Relaxed structures from a DFT study of these cases:
- bulk wurtzite Al0.75Sc0.25N; ordered alloy with zigzag chains of the rarer cation, stress-free
- bulk rock-salt TaC; stress-free
- a shorted capacitor of wurtzite Al0.75Sc0.25N (0001) between Ta-ended TaC(111) electrodes; 8 cation planes thick, ordered alloy with zigzag chains of the rarer cation, rock-salt TaC strained to fit the film, abrupt single-domain model

They can include metastable forms, forms that only their symmetry keeps from distorting, and reference structures, such as a clean host or a free molecule. Many lattices were held, and may come from another functional. Learned potentials proposed many of the starting structures, and made any amorphous part.

A periodic stack of film and electrode (24 Al, 12 C, 32 N, 8 Sc and 16 Ta atoms), relaxed in r2SCAN+rVV10 with its third lattice vector free:
92
Lattice="6.4267 0 0 -3.2458 5.5843 0 0.0442 -3.7264 29.8144" pbc="T T T"
Al 4.794 2.787 0.008
N 3.327 -0.063 1.887
N -1.614 2.799 1.926
N 1.591 2.924 1.884
N -0.067 -0.037 2.126
Al 4.795 0.947 2.495
Sc 1.664 0.969 2.484
Al -0.004 3.734 2.468
Al 3.194 3.702 2.494
N 4.685 1.004 4.383
N 3.189 3.577 4.382
N -0.029 3.72 4.399
N 1.68 0.978 4.621
Sc -0.065 -0.036 4.921
Al 3.236 -0.019 4.994
Al -1.639 2.785 4.965
Al 1.584 2.823 4.993
N 3.34 -0.074 6.875
N -1.614 2.799 6.891
N 1.588 2.942 6.875
N -0.083 -0.047 7.075
Sc 1.656 0.965 7.391
Al 4.795 0.948 7.473
Al -0.008 3.732 7.461
Al 3.196 3.701 7.474
N 4.694 1.006 9.359
N 3.196 3.584 9.36
N -0.028 3.721 9.383
N 1.686 0.982 9.54
Sc -0.047 -0.025 9.884
Al -1.635 2.787 9.939
Al 3.23 -0.008 9.954
Al 1.59 2.814 9.955
N 3.326 -0.065 11.844
N 1.587 2.925 11.845
N -1.613 2.799 11.861
N -0.076 -0.043 12.033
Al 4.797 0.946 12.433
Sc 1.652 0.961 12.416
Al -0.009 3.733 12.416
Al 3.196 3.702 12.432
N 4.69 1.002 14.316
N 3.193 3.58 14.313
N -0.029 3.721 14.341
N 1.669 0.97 14.602
Sc -0.085 -0.05 14.913
Al 3.248 -0.023 14.932
Al -1.638 2.784 14.9
Al 1.587 2.835 14.925
N 3.379 -0.071 16.821
N -1.6 2.805 16.819
N 1.611 2.976 16.808
N -0.074 -0.044 17.054
Sc 1.676 0.98 17.209
Al 3.249 -1.849 17.42
Al 0.038 -1.881 17.46
Al -1.612 0.965 17.462
Ta 0.01 -0.009 19.669
Ta 3.237 -0.014 19.726
Ta -1.603 2.791 19.723
Ta 1.608 2.801 19.738
C 0.034 -1.87 20.913
C 3.242 -1.874 20.92
C -1.587 0.917 20.914
C 1.62 0.919 20.89
Ta 1.628 -0.947 22.153
Ta 4.854 -0.949 22.153
Ta 0.017 1.835 22.158
Ta 3.228 1.836 22.169
C 1.648 -2.803 23.438
C 4.861 -2.805 23.437
C 0.026 -0.011 23.429
C 3.238 -0.01 23.439
Ta 0.039 -1.86 24.755
Ta 3.248 -1.868 24.764
Ta -1.574 0.925 24.761
Ta 1.623 0.922 24.757
C 1.637 -0.944 26.018
C 4.854 -0.937 26.033
C 0.012 1.854 26.029
C 3.235 1.855 25.97
Ta 1.626 -2.803 27.189
Ta 4.881 -2.81 27.17
Ta 0.036 -0.005 27.183
Ta 3.233 0.016 27.173
N 1.748 -2.736 29.346
N 4.744 -2.715 29.256
N 3.251 -0.136 29.254
N 0.016 -0.005 29.296
Al 3.271 -3.725 29.806
Al 1.642 -0.922 29.802
Sc 3.193 1.844 29.764
